Relaxed structures: amorphous Si0.7La0.3O1.13N0.48 on 4H-SiC

The learned potential PET-MAD made the insulator by melting and quenching. DFT then relaxed each cell, the stacks only partly.

A periodic stack with two interfaces, and hydrogen caps where the channel is cut (C120H24La12N22O53Si148), relaxed in r2SCAN:
379
Lattice="9.2284 5.328 0 -9.2284 5.328 0 0 0 45.6851" pbc="T T T"
Si 0.007 0.026 0.027
Si 3.059 5.33 0.071
Si -1.492 8.036 0.062
Si 1.555 7.994 0.076
Si -0.003 5.323 0.362
C -0.031 1.8 0.627
C -7.686 4.441 0.632
C -4.591 4.417 0.557
C -1.571 4.482 0.616
C 4.604 4.466 0.61
C 7.697 4.467 0.634
C -6.142 7.081 0.571
C 6.136 7.082 0.589
C -3.072 7.156 0.607
C 1.534 4.418 0.651
C 0.019 7.103 0.687
C 3.07 7.099 0.697
Si -0.009 1.775 2.5
Si -7.684 4.443 2.513
Si -4.609 4.435 2.48
Si -1.551 4.446 2.542
Si 4.62 4.446 2.494
Si 7.683 4.452 2.504
Si -6.149 7.093 2.476
Si -3.082 7.117 2.498
Si 3.084 7.105 2.546
Si 6.148 7.089 2.481
Si 1.542 4.43 2.558
Si 0.004 7.107 2.578
C -1.538 0.888 3.142
C 1.538 0.888 3.142
C -6.152 3.552 3.142
C -3.076 3.552 3.142
C 0 3.552 3.142
C 3.076 3.552 3.142
C 6.152 3.552 3.142
C -4.614 6.216 3.142
C -1.538 6.216 3.142
C 1.538 6.216 3.142
C 4.614 6.216 3.142
C 0 8.88 3.142
Si -1.538 0.888 5.036
Si 1.538 0.888 5.036
Si -6.152 3.552 5.036
Si -3.076 3.552 5.036
Si 0 3.552 5.036
Si 3.076 3.552 5.036
Si 6.152 3.552 5.036
Si -4.614 6.216 5.036
Si -1.538 6.216 5.036
Si 1.538 6.216 5.036
Si 4.614 6.216 5.036
Si 0 8.88 5.036
C -3.076 1.776 5.666
C 0 1.776 5.666
C 3.076 1.776 5.666
C -7.69 4.44 5.666
C -4.614 4.44 5.666
C -1.538 4.44 5.666
C 1.538 4.44 5.666
C 4.614 4.44 5.666
C 7.69 4.44 5.666
C -3.076 7.104 5.666
C 0 7.104 5.666
C 3.076 7.104 5.666
Si -3.076 1.776 7.554
Si 0 1.776 7.554
Si 3.076 1.776 7.554
Si -7.69 4.44 7.554
Si -4.614 4.44 7.554
Si -1.538 4.44 7.554
Si 1.538 4.44 7.554
Si 4.614 4.44 7.554
Si 7.69 4.44 7.554
Si -3.076 7.104 7.554
Si 0 7.104 7.554
Si 3.076 7.104 7.554
C 0 0 8.178
C -4.614 2.664 8.178
C -1.538 2.664 8.178
C 1.538 2.664 8.178
C 4.614 2.664 8.178
C -6.152 5.328 8.178
C -3.076 5.328 8.178
C 0 5.328 8.178
C 3.076 5.328 8.178
C 6.152 5.328 8.178
C -1.538 7.992 8.178
C 1.538 7.992 8.178
Si 0 0 10.071
Si -4.614 2.664 10.071
Si -1.538 2.664 10.071
Si 1.538 2.664 10.071
Si 4.614 2.664 10.071
Si -6.152 5.328 10.071
Si -3.076 5.328 10.071
Si 0 5.328 10.071
Si 3.076 5.328 10.071
Si 6.152 5.328 10.071
Si -1.538 7.992 10.071
Si 1.538 7.992 10.071
C -3.076 1.776 10.702
C 0 1.776 10.702
C 3.076 1.776 10.702
C -7.69 4.44 10.702
C -4.614 4.44 10.702
C -1.538 4.44 10.702
C 1.538 4.44 10.702
C 4.614 4.44 10.702
C 7.69 4.44 10.702
C -3.076 7.104 10.702
C 0 7.104 10.702
C 3.076 7.104 10.702
H -3.076 1.776 11.772
H 0 1.776 11.772
H 3.076 1.776 11.772
H -7.69 4.44 11.772
H -4.614 4.44 11.772
H -1.538 4.44 11.772
H 1.538 4.44 11.772
H 4.614 4.44 11.772
H 7.69 4.44 11.772
H -3.076 7.104 11.772
H 0 7.104 11.772
H 3.076 7.104 11.772
H -3.076 1.776 15.632
H 0 1.776 15.632
H 3.076 1.776 15.632
H -7.69 4.44 15.632
H -4.614 4.44 15.632
H -1.538 4.44 15.632
H 1.538 4.44 15.632
H 4.614 4.44 15.632
H 7.69 4.44 15.632
H -3.076 7.104 15.632
H 0 7.104 15.632
H 3.076 7.104 15.632
C -3.076 1.776 16.702
C 0 1.776 16.702
C 3.076 1.776 16.702
C -7.69 4.44 16.702
C -4.614 4.44 16.702
C -1.538 4.44 16.702
C 1.538 4.44 16.702
C 4.614 4.44 16.702
C 7.69 4.44 16.702
C -3.076 7.104 16.702
C 0 7.104 16.702
C 3.076 7.104 16.702
Si 0 0 17.333
Si -4.614 2.664 17.333
Si -1.538 2.664 17.333
Si 1.538 2.664 17.333
Si 4.614 2.664 17.333
Si -6.152 5.328 17.333
Si -3.076 5.328 17.333
Si 0 5.328 17.333
Si 3.076 5.328 17.333
Si 6.152 5.328 17.333
Si -1.538 7.992 17.333
Si 1.538 7.992 17.333
C 0 0 19.227
C -4.614 2.664 19.227
C -1.538 2.664 19.227
C 1.538 2.664 19.227
C 4.614 2.664 19.227
C -6.152 5.328 19.227
C -3.076 5.328 19.227
C 0 5.328 19.227
C 3.076 5.328 19.227
C 6.152 5.328 19.227
C -1.538 7.992 19.227
C 1.538 7.992 19.227
Si -3.076 1.776 19.85
Si 0 1.776 19.85
Si 3.076 1.776 19.85
Si -7.69 4.44 19.85
Si -4.614 4.44 19.85
Si -1.538 4.44 19.85
Si 1.538 4.44 19.85
Si 4.614 4.44 19.85
Si 7.69 4.44 19.85
Si -3.076 7.104 19.85
Si 0 7.104 19.85
Si 3.076 7.104 19.85
C -3.076 1.776 21.738
C 0 1.776 21.738
C 3.076 1.776 21.738
C -7.69 4.44 21.738
C -4.614 4.44 21.738
C -1.538 4.44 21.738
C 1.538 4.44 21.738
C 4.614 4.44 21.738
C 7.69 4.44 21.738
C -3.076 7.104 21.738
C 0 7.104 21.738
C 3.076 7.104 21.738
Si -1.538 0.888 22.369
Si 1.538 0.888 22.369
Si -6.152 3.552 22.369
Si -3.076 3.552 22.369
Si 0 3.552 22.369
Si 3.076 3.552 22.369
Si 6.152 3.552 22.369
Si -4.614 6.216 22.369
Si -1.538 6.216 22.369
Si 1.538 6.216 22.369
Si 4.614 6.216 22.369
Si 0 8.88 22.369
C -1.538 0.888 24.262
C 1.538 0.888 24.262
C -6.152 3.552 24.262
C -3.076 3.552 24.262
C 0 3.552 24.262
C 3.076 3.552 24.262
C 6.152 3.552 24.262
C -4.614 6.216 24.262
C -1.538 6.216 24.262
C 1.538 6.216 24.262
C 4.614 6.216 24.262
C 0 8.88 24.262
Si -7.688 4.44 24.833
Si 0.011 1.77 24.87
Si 3.077 1.78 24.864
Si -4.614 4.447 24.879
Si -1.535 4.441 24.912
Si 1.544 4.444 24.922
Si 4.615 4.434 24.921
Si 7.691 4.439 24.904
Si -3.071 7.087 24.909
Si -0.008 7.105 24.899
Si 3.068 7.095 24.895
Si 6.143 7.104 24.877
C 0.018 1.758 26.74
C 3.075 1.779 26.697
C 1.562 9.749 26.656
C -4.626 4.444 26.756
C -1.523 4.416 26.835
C 4.631 4.422 26.841
C 7.679 4.441 26.808
C 1.551 4.454 26.825
C -3.105 7.019 26.825
C -0.03 7.11 26.789
C 3.046 7.077 26.803
C 6.115 7.111 26.764
Si -1.526 2.609 27.297
Si -6.169 5.349 27.321
Si 1.506 8.01 27.317
Si 1.562 2.656 27.405
Si 6.148 5.341 27.416
Si -4.62 7.941 27.44
Si 4.55 8.014 27.353
Si 0.037 10.632 27.36
Si -3.089 5.231 27.493
Si 3.1 5.311 27.503
Si 0.015 5.354 27.477
Si -1.578 7.992 27.485
O -1.477 2.345 28.945
O -4.834 2.832 28.981
N -6.468 5.413 29.046
O 1.36 8.366 28.954
N 1.636 2.545 29.093
O -3.173 4.829 29.143
O 0.043 5.44 29.09
O 3.248 5.413 29.13
O 6.191 5.575 29.076
N -4.775 7.706 29.098
N -2.035 7.863 29.111
Si -8.009 4.695 29.287
Si -6.235 7.047 29.708
Si -2.335 1.381 29.971
Si -4.03 3.741 30.052
La 0.05 3.586 30.515
O -3.143 2.537 30.795
Si 3.33 5.346 30.781
O 0.787 9.995 30.84
O -1.327 0.803 31.07
La 0.769 7.117 31.122
La -3.45 7.953 31.086
O 3.145 1.819 31.308
O -4.723 4.505 31.27
O 1.934 4.692 31.274
O 3.263 6.849 31.436
O 4.661 4.706 31.48
O -1.414 8.899 31.784
Si -0.526 10.222 31.813
O -0.553 5.524 32.306
N -0.25 2.893 32.832
Si -4.896 4.667 32.909
O 1.105 8.234 32.926
O -4.038 6.131 33.172
N 0.082 0.153 33.327
Si -0.154 4.476 33.421
La 4.75 6.569 33.356
La 2.398 2.008 33.478
N -6.418 4.923 33.492
O -4.057 3.492 33.64
Si 1.319 9.543 33.817
Si -0.686 1.643 33.896
O -2.265 1.481 34.195
O 1.38 4.442 34.209
Si -4.012 6.726 34.724
N 4.26 2.709 34.938
O -0.84 4.61 34.974
O 0.865 9.008 35.288
N 0.073 2.233 35.422
Si 0.576 3.919 35.595
O 4.411 6.948 35.769
La -2.855 3.268 35.908
N -3.438 5.712 35.879
O -7.023 6.128 35.898
Si 0.728 1.009 36.465
N -1.536 7.741 36.458
Si -0.226 8.75 36.474
O 1.413 4.402 36.86
N 8.746 5.124 36.921
Si -2.428 6.464 37.101
La 3.64 2.319 37.289
La 3.034 6.259 37.263
O 0.906 7.843 37.455
O 1.058 1.875 37.841
O -1.792 5.114 37.846
O -1.828 2.042 37.883
O -3.551 7.004 38.226
Si 7.898 5.892 38.292
O 4.147 4.673 38.625
O -6.267 5.794 38.99
Si 0.796 7.715 39.053
Si 1.512 1.114 39.289
La -0.438 3.711 39.379
N -0.024 0.383 39.509
N 6.794 5.102 39.468
O 2.341 8.107 39.45
O -0.534 8.404 39.578
O 0.756 6.189 39.673
Si 5.068 5.163 39.906
La -3.935 5.347 39.909
O 4.573 6.85 39.978
O 1.685 2.496 40.095
Si -0.981 9.837 40.248
O -2.318 3.864 40.584
Si 3.351 7.721 40.709
Si 0.924 6.049 41.354
N -5.335 3.721 41.533
N 4.743 4.584 41.458
O 0.721 4.505 41.553
N 2.457 6.729 41.803
N -4.944 6.313 41.906
N -0.682 9.608 41.895
O -0.555 1.627 41.992
O -7.512 5.56 41.968
La 2.549 3.126 42.133
O -0.248 6.872 42.062
N -2.747 7.926 42.217
La -2.757 2.22 42.257
Si -5.982 5.055 42.367
Si 0.159 0.318 42.532
Si -1.131 8.113 42.587
Si 5.572 4.06 42.842
Si -3.828 6.862 43.019
Si 2.878 6.962 43.449
N 6.183 5.268 43.84
N 4.661 2.85 43.905
O -6.066 5.054 44.017
O -3.171 5.681 43.99
O 4.305 7.653 44
O 1.515 2.689 44.067
O -1.817 2.962 44.111
O -9.06 5.392 44.118
O 2.881 5.451 44.106
O 1.679 7.833 44.127
O -1.067 8.067 44.197
Si 6.165 5.316 45.529
Si 1.516 2.629 45.645
Si 4.598 2.728 45.625
Si -6.144 5.286 45.625
Si -3.097 5.406 45.624
Si -1.583 2.689 45.655
Si 4.592 7.933 45.662

A periodic stack with two interfaces, and hydrogen caps where the channel is cut (C120H24La12N22O53Si148), relaxed in r2SCAN:
379
Lattice="9.2284 5.328 0 -9.2284 5.328 0 0 0 45.8813" pbc="T T T"
Si -1.579 2.68 0.017
Si 3.036 5.313 -0.002
Si -0.013 5.327 0.06
Si 9.205 5.329 0.088
Si 6.136 5.35 0.136
Si 4.605 7.98 0.073
C -6.16 7.088 0.436
C -0.014 1.794 0.572
C -7.697 4.447 0.636
C 4.579 4.441 0.645
C -3.083 7.072 0.566
C -0.042 7.106 0.624
C 3.022 7.111 0.551
C -3.084 1.786 0.697
C -4.627 4.432 0.657
C -1.526 4.43 0.67
C 1.526 4.431 0.676
C 7.678 4.442 0.7
Si -0.002 1.784 2.505
Si -7.686 4.438 2.516
Si -4.618 4.442 2.521
Si -1.535 4.437 2.532
Si 1.538 4.434 2.532
Si 4.602 4.437 2.522
Si -6.152 7.1 2.456
Si -3.074 7.095 2.487
Si -0.011 7.106 2.514
Si 3.061 7.105 2.494
Si -1.538 9.763 2.548
Si -3.074 1.78 2.551
C -1.538 0.888 3.142
C 1.538 0.888 3.142
C -6.152 3.552 3.142
C -3.076 3.552 3.142
C 0 3.552 3.142
C 3.076 3.552 3.142
C 6.152 3.552 3.142
C -4.614 6.216 3.142
C -1.538 6.216 3.142
C 1.538 6.216 3.142
C 4.614 6.216 3.142
C 0 8.88 3.142
Si -1.538 0.888 5.036
Si 1.538 0.888 5.036
Si -6.152 3.552 5.036
Si -3.076 3.552 5.036
Si 0 3.552 5.036
Si 3.076 3.552 5.036
Si 6.152 3.552 5.036
Si -4.614 6.216 5.036
Si -1.538 6.216 5.036
Si 1.538 6.216 5.036
Si 4.614 6.216 5.036
Si 0 8.88 5.036
C -3.076 1.776 5.666
C 0 1.776 5.666
C 3.076 1.776 5.666
C -7.69 4.44 5.666
C -4.614 4.44 5.666
C -1.538 4.44 5.666
C 1.538 4.44 5.666
C 4.614 4.44 5.666
C 7.69 4.44 5.666
C -3.076 7.104 5.666
C 0 7.104 5.666
C 3.076 7.104 5.666
Si -3.076 1.776 7.554
Si 0 1.776 7.554
Si 3.076 1.776 7.554
Si -7.69 4.44 7.554
Si -4.614 4.44 7.554
Si -1.538 4.44 7.554
Si 1.538 4.44 7.554
Si 4.614 4.44 7.554
Si 7.69 4.44 7.554
Si -3.076 7.104 7.554
Si 0 7.104 7.554
Si 3.076 7.104 7.554
C 0 0 8.178
C -4.614 2.664 8.178
C -1.538 2.664 8.178
C 1.538 2.664 8.178
C 4.614 2.664 8.178
C -6.152 5.328 8.178
C -3.076 5.328 8.178
C 0 5.328 8.178
C 3.076 5.328 8.178
C 6.152 5.328 8.178
C -1.538 7.992 8.178
C 1.538 7.992 8.178
Si 0 0 10.071
Si -4.614 2.664 10.071
Si -1.538 2.664 10.071
Si 1.538 2.664 10.071
Si 4.614 2.664 10.071
Si -6.152 5.328 10.071
Si -3.076 5.328 10.071
Si 0 5.328 10.071
Si 3.076 5.328 10.071
Si 6.152 5.328 10.071
Si -1.538 7.992 10.071
Si 1.538 7.992 10.071
C -3.076 1.776 10.702
C 0 1.776 10.702
C 3.076 1.776 10.702
C -7.69 4.44 10.702
C -4.614 4.44 10.702
C -1.538 4.44 10.702
C 1.538 4.44 10.702
C 4.614 4.44 10.702
C 7.69 4.44 10.702
C -3.076 7.104 10.702
C 0 7.104 10.702
C 3.076 7.104 10.702
H -3.076 1.776 11.772
H 0 1.776 11.772
H 3.076 1.776 11.772
H -7.69 4.44 11.772
H -4.614 4.44 11.772
H -1.538 4.44 11.772
H 1.538 4.44 11.772
H 4.614 4.44 11.772
H 7.69 4.44 11.772
H -3.076 7.104 11.772
H 0 7.104 11.772
H 3.076 7.104 11.772
H -3.076 1.776 15.632
H 0 1.776 15.632
H 3.076 1.776 15.632
H -7.69 4.44 15.632
H -4.614 4.44 15.632
H -1.538 4.44 15.632
H 1.538 4.44 15.632
H 4.614 4.44 15.632
H 7.69 4.44 15.632
H -3.076 7.104 15.632
H 0 7.104 15.632
H 3.076 7.104 15.632
C -3.076 1.776 16.702
C 0 1.776 16.702
C 3.076 1.776 16.702
C -7.69 4.44 16.702
C -4.614 4.44 16.702
C -1.538 4.44 16.702
C 1.538 4.44 16.702
C 4.614 4.44 16.702
C 7.69 4.44 16.702
C -3.076 7.104 16.702
C 0 7.104 16.702
C 3.076 7.104 16.702
Si 0 0 17.333
Si -4.614 2.664 17.333
Si -1.538 2.664 17.333
Si 1.538 2.664 17.333
Si 4.614 2.664 17.333
Si -6.152 5.328 17.333
Si -3.076 5.328 17.333
Si 0 5.328 17.333
Si 3.076 5.328 17.333
Si 6.152 5.328 17.333
Si -1.538 7.992 17.333
Si 1.538 7.992 17.333
C 0 0 19.227
C -4.614 2.664 19.227
C -1.538 2.664 19.227
C 1.538 2.664 19.227
C 4.614 2.664 19.227
C -6.152 5.328 19.227
C -3.076 5.328 19.227
C 0 5.328 19.227
C 3.076 5.328 19.227
C 6.152 5.328 19.227
C -1.538 7.992 19.227
C 1.538 7.992 19.227
Si -3.076 1.776 19.85
Si 0 1.776 19.85
Si 3.076 1.776 19.85
Si -7.69 4.44 19.85
Si -4.614 4.44 19.85
Si -1.538 4.44 19.85
Si 1.538 4.44 19.85
Si 4.614 4.44 19.85
Si 7.69 4.44 19.85
Si -3.076 7.104 19.85
Si 0 7.104 19.85
Si 3.076 7.104 19.85
C -3.076 1.776 21.738
C 0 1.776 21.738
C 3.076 1.776 21.738
C -7.69 4.44 21.738
C -4.614 4.44 21.738
C -1.538 4.44 21.738
C 1.538 4.44 21.738
C 4.614 4.44 21.738
C 7.69 4.44 21.738
C -3.076 7.104 21.738
C 0 7.104 21.738
C 3.076 7.104 21.738
Si -1.538 0.888 22.369
Si 1.538 0.888 22.369
Si -6.152 3.552 22.369
Si -3.076 3.552 22.369
Si 0 3.552 22.369
Si 3.076 3.552 22.369
Si 6.152 3.552 22.369
Si -4.614 6.216 22.369
Si -1.538 6.216 22.369
Si 1.538 6.216 22.369
Si 4.614 6.216 22.369
Si 0 8.88 22.369
C -1.538 0.888 24.262
C 1.538 0.888 24.262
C -6.152 3.552 24.262
C -3.076 3.552 24.262
C 0 3.552 24.262
C 3.076 3.552 24.262
C 6.152 3.552 24.262
C -4.614 6.216 24.262
C -1.538 6.216 24.262
C 1.538 6.216 24.262
C 4.614 6.216 24.262
C 0 8.88 24.262
Si -3.078 1.777 24.856
Si 0.007 1.774 24.876
Si 3.071 1.777 24.913
Si -4.622 4.442 24.915
Si -1.548 4.445 24.873
Si 1.547 4.449 24.908
Si 4.615 4.439 24.853
Si -3.068 7.096 24.887
Si 0.005 7.111 24.88
Si 3.077 7.094 24.915
Si -1.524 9.766 24.887
Si 1.547 9.754 24.953
C 4.639 4.435 26.687
C -3.038 7.081 26.749
C 0.005 7.118 26.726
C -1.492 9.789 26.746
C -3.068 1.779 26.76
C 0.033 1.784 26.793
C 3.067 1.792 26.819
C -4.615 4.436 26.796
C -1.563 4.446 26.816
C 1.54 4.469 26.807
C 3.101 7.061 26.802
C 1.577 9.735 26.914
Si -1.533 2.657 27.149
Si 6.188 5.312 27.278
Si -4.562 7.984 27.291
Si -0.025 5.37 27.353
Si 1.555 7.897 27.449
Si -1.515 8.019 27.41
Si 4.606 7.981 27.447
Si 1.544 2.724 27.479
Si -9.199 5.322 27.509
Si -3.118 5.343 27.465
Si 3.131 5.271 27.458
Si -6.104 5.351 27.509
O 6.06 5.246 28.904
O -4.377 8.092 28.901
O -0.231 5.519 28.953
O 4.632 7.874 29.026
O -1.439 8.145 28.994
O -3.271 5.391 29.097
O -5.867 5.533 29.137
O 1.532 7.495 29.066
N 0.051 0.236 29.18
N 1.297 2.867 29.214
N 3.333 4.889 29.177
Si 4.918 4.259 29.573
Si 0.047 1.799 29.742
Si 0.594 6.477 29.97
Si -4.551 5.501 30.134
Si 2.226 3.983 30.285
N -1.275 2.268 30.547
O 1.381 5.316 30.85
La -1.264 9.391 30.883
O -4.672 4.246 31.147
N 5.478 4.186 31.128
O -0.091 7.303 31.131
La 4.425 7.184 31.157
O -4.282 6.695 31.279
N 2.919 3.21 31.556
Si 4.528 2.948 31.864
Si -1.402 2.819 32.145
O -1.339 4.463 32.371
N -2.978 2.475 32.774
O -0.275 2.026 32.997
O 2.774 7.327 32.967
O -1.219 8.356 33.13
La -3.611 4.879 33.199
La 0.095 6.125 33.201
N -4.054 8.28 33.482
Si -2.43 7.862 34.055
Si -3.32 2.046 34.367
O 5.534 5.782 34.368
N -2.232 6.263 34.549
Si 2.989 7.821 34.496
Si 5.146 4.235 34.652
O 1.133 4.437 34.758
La 0.752 1.98 34.934
N -4.624 2.977 34.905
O 2.122 9.183 34.856
O -2.041 2.52 35.398
O 3.709 4.168 35.355
N -2.728 8.921 35.478
Si 2.354 4.99 35.677
N 2.425 6.677 35.663
N -0.109 10.307 35.837
Si 1.434 9.786 36.236
O -6.906 5.907 36.42
Si -1.352 9.395 36.425
La -3.041 6.66 36.833
O -0.94 7.873 36.886
Si -1.535 2.784 36.952
O -0.021 2.434 37.059
O 2.032 4.642 37.262
La 4.107 8.07 37.422
O -1.723 4.343 37.563
O -4.731 5.057 37.572
La 0.762 6.639 37.604
N 1.747 8.832 37.64
O -5.197 7.577 37.673
O -2.632 1.947 37.845
Si -5.965 6.122 37.774
O 7.278 4.686 37.859
O 4.738 5.532 38.228
Si 6.301 5.788 38.487
O -2.028 6.423 39.045
La 3.244 3.947 39.059
Si -1.545 4.865 39.15
N -6.867 6.034 39.187
O 0.084 4.931 39.556
La 1.226 9.4 39.859
N 4.277 8.173 39.952
O 6.631 5.889 40.069
N 1.816 6.765 40.114
N -2.341 4.169 40.379
Si -6.571 6.644 40.728
O -5.2 7.489 40.812
Si -3.632 3.302 40.913
Si 0.607 5.835 40.89
Si 3.27 7.194 40.888
O 1.283 2.058 41.203
O 4.098 5.791 41.224
La -2.912 6.581 41.377
Si 5.743 5.751 41.475
O -0.616 6.622 41.538
O -6.575 5.289 41.684
N 6.164 4.217 42
O 1.286 4.782 42.005
O -0.007 9.622 42.04
N -3.031 2.046 42.089
O 2.853 8.127 42.232
N -4.133 4.313 42.271
La -0.475 1.459 42.373
Si -5.786 4.279 42.686
Si -3.235 3.307 43.473
Si -0.123 9.045 43.525
Si 6.161 3.861 43.593
Si 1.428 4.58 43.594
O 1.345 2.983 44.139
N -1.603 8.331 44.107
O -1.753 2.704 44.233
O 4.94 2.892 44.197
O -6.119 4.913 44.175
O 2.807 5.184 44.238
O 1.09 8.2 44.24
O -4.465 2.641 44.344
O -2.975 4.883 44.294
O 0.14 5.285 44.306
O -0.046 10.573 44.315
O 6.13 5.298 44.398
Si 1.506 2.704 45.814
Si 4.647 2.684 45.814
Si -6.145 5.241 45.793
Si 1.448 8.021 45.848
Si -3.063 5.252 45.873
Si -1.566 8.014 45.851
